Relaxed structures: Im-3m Li(110) on P-3m1 ZrTe2(0001)

8 cells of Li(110) on 5 of ZrTe2(0001), with [001] along [1-100]; the film is strained by +1.5% and −0.6% in the plane and +0.2% along its normal. The learned potential PET-MAD placed the film on the substrate, for up to three pairs of terminations. DFT then relaxed up to 6 Å on each side of the interface, with the rest of the substrate held and the rest of the film rigid, and the same atoms of each slab alone.

The interface (Li40Te20Zr10), relaxed in r2SCAN+rVV10:
70
Lattice="0 6.9083 0 -9.9713 -3.4541 0 0 0 35.84" pbc="T T F"
Te -7.983 -2.308 6.922
Te -5.989 1.147 6.922
Te -2.001 1.147 6.922
Te -3.995 4.601 6.922
Te -0.006 4.601 6.922
Zr -7.99 -0.015 8.69
Zr -4.002 -0.015 8.69
Zr -5.996 3.439 8.69
Zr -2.007 3.439 8.69
Zr -0.013 6.893 8.69
Te -5.995 -1.155 10.452
Te -7.989 2.299 10.452
Te -4 2.299 10.452
Te -0.012 2.299 10.452
Te -2.006 5.753 10.452
Te -6.003 1.157 13.643
Te -2.024 1.185 13.615
Te -4.001 4.635 13.605
Te -7.991 -2.268 13.681
Te -0.01 4.613 13.665
Zr -0.079 0.021 15.347
Zr -7.975 0.029 15.422
Zr -3.987 0.012 15.382
Zr -5.934 3.453 15.355
Zr -2.054 3.48 15.379
Te -0.044 2.305 17.243
Te -7.994 2.428 17.226
Te -5.971 -1.161 17.253
Te -4.012 2.283 17.265
Te -2.001 5.743 17.26
Li -9.834 1.13 18.693
Li -6.151 1.125 18.686
Li -3.758 -0.145 18.974
Li -2.252 3.322 18.967
Li -0.693 0.494 19.148
Li -5.308 3.943 19.156
Li -7.998 -1.142 19.256
Li -7.988 2.779 19.912
Li -5.58 -0.79 21.52
Li -0.435 2.663 21.527
Li -2.963 1.044 21.692
Li -5.527 2.584 21.745
Li -3.046 4.501 21.691
Li -0.48 6.043 21.743
Li -7.994 0.825 21.847
Li -7.995 -2.458 22.004
Li -7.986 -0.787 24.255
Li -3 -0.787 24.255
Li -5.493 0.94 24.255
Li -0.507 0.94 24.255
Li -7.986 2.667 24.255
Li -3 2.667 24.255
Li -5.493 4.394 24.255
Li -0.507 4.394 24.255
Li -7.988 -2.511 26.675
Li -5.495 -0.784 26.675
Li -7.988 0.943 26.675
Li -3.002 0.943 26.675
Li -5.495 2.67 26.675
Li -0.51 2.67 26.675
Li -3.002 4.397 26.675
Li -0.51 6.124 26.675
Li -7.996 -0.783 29.041
Li -3.01 -0.783 29.041
Li -5.503 0.945 29.041
Li -0.517 0.945 29.041
Li -7.996 2.672 29.041
Li -3.01 2.672 29.041
Li -5.503 4.399 29.041
Li -0.517 4.399 29.041

The strained slab of Im-3m Li(110) alone (Li40), relaxed in r2SCAN+rVV10:
40
Lattice="0 6.9083 0 -9.9713 -3.4541 0 0 0 23.04" pbc="T T F"
Li -7.993 -0.765 6.736
Li -3.008 -0.765 6.736
Li -5.5 0.962 6.736
Li -0.515 0.962 6.736
Li -7.993 2.689 6.736
Li -3.008 2.689 6.736
Li -5.5 4.416 6.736
Li -0.515 4.416 6.736
Li -7.985 -2.494 9.101
Li -5.492 -0.767 9.101
Li -7.985 0.96 9.101
Li -3 0.96 9.101
Li -5.492 2.687 9.101
Li -0.507 2.687 9.101
Li -3 4.415 9.101
Li -0.507 6.142 9.101
Li -7.982 -0.77 11.517
Li -2.997 -0.77 11.517
Li -5.489 0.957 11.517
Li -0.504 0.957 11.517
Li -7.982 2.684 11.517
Li -2.997 2.684 11.517
Li -5.489 4.411 11.517
Li -0.504 4.411 11.517
Li -7.984 -2.494 13.937
Li -5.492 -0.768 13.937
Li -7.984 0.96 13.937
Li -2.999 0.96 13.937
Li -5.492 2.687 13.937
Li -0.506 2.687 13.937
Li -2.999 4.414 13.937
Li -0.506 6.141 13.937
Li -7.992 -0.766 16.304
Li -3.006 -0.766 16.304
Li -5.499 0.961 16.304
Li -0.513 0.961 16.304
Li -7.992 2.688 16.304
Li -3.006 2.688 16.304
Li -5.499 4.415 16.304
Li -0.513 4.415 16.304
